Relaxed surfaces of WNb2Se2O14 (C2)

Miller indices refer to the conventional cell with roughly a = 12.7 Å, b = 7.3 Å, c = 7.1 Å, beta = 126.8°. A slab's termination, or an adsorbate's site, needn't be the most stable one. Unless it was free, the lattice is the bulk crystal's, which may come from another functional.

A (001) slab (4 Nb, 28 O, 4 Se and 2 W atoms), relaxed in r2SCAN+rVV10 with the first 16 atoms held:
38
Lattice="7.2893 0 0 -3.6446 6.3447 0 0 0 28.9249" pbc="T T F"
O 2.334 0.697 11.847
O 0.075 4.732 11.844
O 4.964 0.795 11.905
O 0.059 2.067 13.244
O 3.623 2.567 13.446
O -2.241 4.818 13.482
O 2.369 4.925 13.518
Se 3.687 4.111 14.112
Se 0.043 2 14.813
O 6.014 1.186 15.407
O 1.403 1.293 15.443
O -0.022 3.544 15.479
O 3.704 4.044 15.681
O 1.32 5.316 17.02
O 3.719 1.379 17.081
O -1.311 5.414 17.077
O 3.704 0.042 7.346
Se 0.046 6.306 8.918
O -1.277 5.485 9.533
O 3.616 1.516 9.611
O 1.416 5.606 9.57
O 4.974 3.269 11.145
O 2.322 3.381 11.207
O 3.728 5.713 11.201
W 3.437 2.038 11.52
Nb -1.702 4.961 11.477
Nb 1.945 5.462 11.562
Nb 5.59 0.649 17.363
Nb 1.943 1.15 17.447
W -0.207 4.073 17.405
O 0.083 0.398 17.724
O -1.322 2.73 17.718
O 1.329 2.842 17.78
O -0.029 4.595 19.314
O 5.061 0.505 19.355
O 2.367 0.626 19.392
Se 0.046 6.149 20.007
O 0.059 6.068 21.579

A (001) slab (6 Nb, 42 O, 6 Se and 3 W atoms), relaxed in r2SCAN+rVV10 with the first 25 atoms held:
57
Lattice="7.2893 0 0 -3.6446 6.3447 0 0 0 34.7785" pbc="T T F"
O -2.241 4.818 13.482
O 2.369 4.925 13.518
Se 3.687 4.111 14.112
Se 0.043 2 14.813
O 6.014 1.186 15.407
O 1.403 1.293 15.443
O -0.022 3.544 15.479
O 3.704 4.044 15.681
O 1.32 5.316 17.02
O 3.719 1.379 17.081
O -1.311 5.414 17.077
Nb 5.598 0.633 17.348
Nb 1.953 1.17 17.43
W -0.221 4.074 17.389
O 0.075 0.425 17.697
O -1.311 2.734 17.701
O 1.32 2.832 17.759
O 3.704 4.104 19.097
O 5.048 0.511 19.336
O -0.022 4.604 19.3
O 2.369 0.618 19.371
Se 0.043 6.148 19.966
Se 3.687 4.037 20.667
O 2.369 3.223 21.261
O 5.048 3.33 21.297
O 3.702 0.035 7.344
Se 0.043 6.301 8.916
O -1.274 5.47 9.531
O 3.603 1.509 9.608
O 1.416 5.607 9.57
O 4.965 3.263 11.145
O 2.315 3.378 11.204
O 3.727 5.703 11.203
W 3.422 2.03 11.52
Nb -1.698 4.949 11.474
Nb 1.943 5.465 11.562
O 2.32 0.684 11.843
O 0.081 4.719 11.849
O 4.957 0.798 11.904
O 0.059 2.07 13.234
O 3.613 2.553 13.439
O 3.613 5.595 21.34
O 0.059 6.078 21.544
O 1.313 1.005 22.875
O 5.964 1.119 22.936
O 0.081 3.429 22.93
Nb 1.943 2.683 23.217
Nb -1.698 3.199 23.304
W 3.422 6.117 23.259
O 3.727 2.445 23.575
O 2.315 4.77 23.575
O -2.324 4.885 23.634
O -0.041 0.294 25.17
O 1.416 2.541 25.208
O -1.274 2.678 25.247
Se 0.043 1.847 25.862
O 0.057 1.769 27.435
